Relaxed point defects in MnCoAl2 (P4/mmm)

Each is one defect in a periodic cell, named by the atoms that it adds and removes. Nearby atoms may have rearranged, and its site needn't be the most stable one. Unless it was free, the lattice is the bulk crystal's, which may come from another functional.

One Mn vacancy (Al32Co16Mn15, net moment 37.8 μB), relaxed in r2SCAN:
63
Lattice="5.6018 5.6018 -6.3204 5.6018 -5.6018 -6.3204 -5.6018 -5.6018 -6.3204" pbc="T T T"
Al 4.212 -4.212 -17.284
Al 4.203 -4.203 -14.382
Mn 2.809 -5.602 -12.641
Mn 2.805 -2.805 -12.641
Mn 5.602 -2.809 -12.641
Al -1.39 -1.39 -10.963
Al 1.39 -1.39 -10.963
Al 1.39 1.39 -10.963
Al -1.418 -6.99 -10.899
Al 1.418 -6.99 -10.899
Al -1.418 -4.213 -10.899
Al 1.418 -4.213 -10.899
Al 4.203 -4.203 -10.899
Al 4.213 -1.418 -10.899
Al 6.99 -1.418 -10.899
Al 4.213 1.418 -10.899
Al 6.99 1.418 -10.899
Co 0 -8.423 -9.526
Co 0 -5.602 -9.481
Co 0 -2.781 -9.526
Co 2.801 -2.801 -9.481
Co 0 0 -9.484
Co 2.781 0 -9.526
Co 5.602 0 -9.481
Co 8.423 0 -9.526
Co -2.821 -5.602 -9.435
Co 2.821 -5.602 -9.435
Co 5.602 -2.821 -9.435
Co 5.602 2.821 -9.435
Al -1.389 -7.02 -8.062
Al 1.389 -7.02 -8.062
Al -1.389 -4.184 -8.062
Al 1.389 -4.184 -8.062
Al -1.399 -1.399 -8.062
Al 1.399 -1.399 -8.062
Al 4.184 -1.389 -8.062
Al 7.02 -1.389 -8.062
Al 1.399 1.399 -8.062
Al 4.184 1.389 -8.062
Al 7.02 1.389 -8.062
Al 4.212 -4.212 -7.998
Mn -2.721 -5.602 -6.32
Mn 0 -5.602 -6.32
Mn 2.721 -5.602 -6.32
Mn -2.797 -2.797 -6.32
Mn 0 -2.793 -6.32
Mn 2.797 -2.797 -6.32
Mn 5.602 -2.721 -6.32
Mn 0 0 -6.32
Mn 2.793 0 -6.32
Mn 5.602 0 -6.32
Mn 5.602 2.721 -6.32
Mn 2.797 2.797 -6.32
Al -1.399 -1.399 -4.579
Al 1.399 -1.399 -4.579
Al 1.399 1.399 -4.579
Co -2.801 -2.801 -3.16
Co 2.801 -2.801 -3.16
Co 0 0 -3.157
Co 2.801 2.801 -3.16
Al -1.39 -1.39 -1.677
Al 1.39 -1.39 -1.677
Al 1.39 1.39 -1.677

One Co vacancy (Al32Co15Mn16, net moment 41.7 μB), relaxed in r2SCAN:
63
Lattice="5.6018 5.6018 -6.3204 5.6018 -5.6018 -6.3204 -5.6018 -5.6018 -6.3204" pbc="T T T"
Al 4.232 -4.232 -17.179
Co 2.81 -2.81 -15.801
Al 4.232 -4.232 -14.423
Mn 2.828 -5.602 -12.663
Mn 5.602 -2.828 -12.663
Mn 0 -8.429 -12.619
Mn 0 -2.774 -12.619
Mn 2.801 -2.801 -12.641
Mn 2.774 0 -12.619
Mn 8.429 0 -12.619
Al -1.405 -6.997 -10.915
Al 1.405 -6.997 -10.915
Al -1.405 -4.206 -10.915
Al 1.405 -4.206 -10.915
Al 4.195 -4.195 -10.902
Al -1.369 -1.369 -10.859
Al 1.369 -1.369 -10.859
Al 4.206 -1.405 -10.915
Al 6.997 -1.405 -10.915
Al 1.369 1.369 -10.859
Al 4.206 1.405 -10.915
Al 6.997 1.405 -10.915
Co 0 -8.355 -9.481
Co -2.795 -5.602 -9.481
Co 0 -5.602 -9.481
Co 2.795 -5.602 -9.481
Co -2.791 -2.791 -9.481
Co 0 -2.849 -9.481
Co 2.791 -2.791 -9.481
Co 5.602 -2.795 -9.481
Co 2.849 0 -9.481
Co 5.602 0 -9.481
Co 8.355 0 -9.481
Co 2.791 2.791 -9.481
Co 5.602 2.795 -9.481
Al 4.195 -4.195 -8.059
Al -1.369 -1.369 -8.102
Al 1.369 -1.369 -8.102
Al 1.369 1.369 -8.102
Al -1.405 -6.997 -8.046
Al 1.405 -6.997 -8.046
Al -1.405 -4.206 -8.046
Al 1.405 -4.206 -8.046
Al 4.206 -1.405 -8.046
Al 6.997 -1.405 -8.046
Al 4.206 1.405 -8.046
Al 6.997 1.405 -8.046
Mn 0 -5.602 -6.32
Mn -2.801 -2.801 -6.32
Mn 0 -2.774 -6.342
Mn 2.801 -2.801 -6.32
Mn 0 0 -6.26
Mn 2.774 0 -6.342
Mn 5.602 0 -6.32
Mn 2.801 2.801 -6.32
Al -1.406 -1.406 -4.582
Al 1.406 -1.406 -4.582
Al 1.406 1.406 -4.582
Co 0 0 -3.16
Al -1.406 -1.406 -1.738
Al 1.406 -1.406 -1.738
Al 1.406 1.406 -1.738
Mn 0 0 -0.06

One Al vacancy (Al31Co16Mn16, net moment 44.8 μB), relaxed in r2SCAN:
63
Lattice="5.6018 5.6018 -6.3204 5.6018 -5.6018 -6.3204 -5.6018 -5.6018 -6.3204" pbc="T T T"
Al 4.29 -4.143 -17.185
Al 6.961 -4.16 -14.485
Al 4.208 -6.994 -14.388
Al 4.227 -4.177 -14.425
Mn 2.782 -8.393 -12.651
Mn 5.611 -5.566 -12.673
Mn 2.825 -2.811 -12.673
Mn 8.367 -2.81 -12.673
Mn -0.003 -5.623 -12.63
Mn 2.796 -5.598 -12.648
Mn 5.609 -2.809 -12.601
Co 1.38 -9.783 -11.048
Al 1.342 -7.091 -10.865
Al -1.39 -7.013 -10.879
Al -1.412 -4.198 -10.924
Al 1.401 -4.201 -10.929
Al 4.2 -4.209 -10.917
Al -1.407 -1.411 -10.933
Al 1.403 -1.392 -10.943
Al 4.2 -1.399 -10.921
Al 7.01 -1.399 -10.917
Al 4.193 1.398 -10.943
Al 7.002 1.4 -10.929
Co -2.792 -5.611 -9.477
Co 0.003 -5.562 -9.496
Co 2.781 -5.624 -9.51
Co -2.794 -2.797 -9.484
Co 0.006 -2.798 -9.501
Co 2.793 -2.798 -9.506
Co 5.599 -2.798 -9.492
Co 0.019 -0.037 -9.515
Co 2.782 0.018 -9.517
Co 5.599 0.008 -9.506
Co 8.425 0.02 -9.51
Al -1.362 -7.041 -8.115
Al 1.376 -7.028 -8.104
Al 4.193 -7.009 -8.067
Al -1.392 -4.195 -8.066
Al 1.408 -4.196 -8.066
Al 4.181 -4.206 -8.083
Al 1.41 -1.398 -8.065
Al 4.187 -1.386 -8.079
Al 7.007 -1.38 -8.083
Al 4.199 1.39 -8.065
Al 6.996 1.393 -8.066
Mn 0.01 -5.626 -6.353
Mn 5.599 -2.798 -6.385
Mn -2.807 -5.596 -6.337
Mn 2.797 -5.597 -6.327
Mn 5.592 -5.583 -6.331
Mn 0.013 -2.797 -6.334
Mn 2.822 -2.798 -6.309
Mn 2.789 0.012 -6.336
Mn 5.597 2.788 -6.334
Al -1.39 -1.394 -4.613
Al 1.398 -1.389 -4.604
Al 1.406 1.395 -4.587
Co -2.764 -2.819 -3.195
Co -0.003 -2.807 -3.181
Co 2.761 -2.804 -3.176
Co -0.003 -0.007 -3.163
Al 1.394 -1.408 -1.746
Al 1.402 1.399 -1.75
